Relaxed surfaces of ZrNiBi (F-43m)

Miller indices refer to the conventional cell with roughly a = 6.3 Å. A slab's termination, or an adsorbate's site, needn't be the most stable one. Unless it was free, the lattice is the bulk crystal's, which may come from another functional.

A (111) slab (4 Bi, 4 Ni and 4 Zr atoms), relaxed in r2SCAN with the first 6 atoms held:
12
Lattice="4.4126 0 0 -2.2063 3.8214 0 0 0 27.6101" pbc="T T F"
Bi 2.206 1.274 11.103
Ni 0 0 12.004
Zr 0 2.548 12.904
Bi 0 0 14.706
Ni 0 2.548 15.606
Zr 2.206 1.274 16.507
Bi 0 2.548 7.372
Ni 2.206 1.274 8.482
Zr 0 0 9.216
Bi 0 2.548 18.301
Ni 2.206 1.274 19.267
Zr 0 0 19.936

A (110) slab (7 Bi, 7 Ni and 7 Zr atoms), relaxed in r2SCAN:
21
Lattice="4.4126 0 0 0 6.2404 0 0 0 28.2378" pbc="T T F"
Bi 0 3.181 7.248
Zr 0 0.071 7.623
Ni 2.206 1.535 7.671
Zr 2.206 3.102 9.645
Ni 0 4.662 9.696
Bi 2.206 6.206 9.733
Zr 0 0.001 11.918
Ni 2.206 1.558 11.921
Bi 0 3.109 11.879
Zr 2.206 3.11 14.119
Ni 0 4.653 14.119
Bi 2.206 6.227 14.119
Zr 0 0.001 16.32
Ni 2.206 1.558 16.316
Bi 0 3.109 16.359
Ni 0 4.662 18.542
Bi 2.206 6.206 18.505
Zr 2.206 3.102 18.593
Zr 0 0.071 20.614
Ni 2.206 1.535 20.566
Bi 0 3.181 20.99

A (331) slab (10 Bi, 10 Ni and 10 Zr atoms), relaxed in r2SCAN with the first 12 atoms held:
30
Lattice="4.4126 0 0 2.2063 9.6171 0 0 0 28.6006" pbc="T T F"
Bi 4.413 4.049 11.795
Ni 2.206 2.531 12.153
Zr 4.413 1.012 12.511
Bi 2.206 7.592 13.227
Ni 4.413 6.074 13.584
Zr 2.206 4.555 13.942
Bi 2.206 1.518 14.658
Ni 0 0 15.016
Zr 4.413 8.099 15.374
Bi 4.413 5.062 16.09
Ni 2.206 3.543 16.448
Zr 4.413 2.025 16.806
Bi 4.413 3.077 7.347
Ni 2.206 1.569 8.103
Zr 4.413 0.141 8.319
Bi 2.206 6.663 8.695
Ni 4.413 5.097 9.343
Zr 2.206 3.628 9.604
Bi 2.206 0.498 10.407
Ni 2.206 8.591 10.731
Zr 4.413 7.048 11.015
Bi 2.206 8.579 17.527
Ni 4.413 7.08 17.897
Zr 2.206 5.562 18.277
Bi 2.206 2.45 18.921
Ni 4.413 0.92 19.344
Zr 4.413 9.054 19.641
Ni 2.206 4.488 20.562
Bi 4.413 6.161 20.616
Zr 4.413 3.114 20.823

A (100) slab (10 Bi, 10 Ni and 10 Zr atoms), relaxed in r2SCAN:
30
Lattice="6.2404 0 0 0 6.2404 0 0 0 30.6009" pbc="T T F"
Ni 1.56 4.68 8.008
Bi 3.274 0.151 8.672
Bi 6.086 2.969 8.672
Zr 3.058 3.18 9.295
Zr 0.062 6.181 9.295
Ni 1.56 1.56 10.655
Ni 4.68 4.68 10.651
Zr 0.016 3.137 12.035
Zr 3.105 6.224 12.035
Bi 6.237 0.003 12.263
Bi 3.124 3.117 12.263
Ni 4.68 1.56 13.776
Ni 1.56 4.68 13.79
Zr 0.001 0 15.3
Bi 3.123 0 15.3
Zr 3.119 3.12 15.3
Bi 6.238 3.12 15.3
Ni 1.56 1.56 16.811
Ni 4.68 4.68 16.825
Bi 3.124 3.123 18.338
Bi 6.237 6.238 18.338
Zr 3.105 0.016 18.566
Zr 0.016 3.104 18.566
Ni 4.68 1.56 19.949
Ni 1.56 4.68 19.946
Zr 0.062 0.059 21.306
Zr 3.058 3.061 21.306
Bi 6.086 3.272 21.929
Bi 3.274 6.089 21.929
Ni 1.56 1.56 22.593
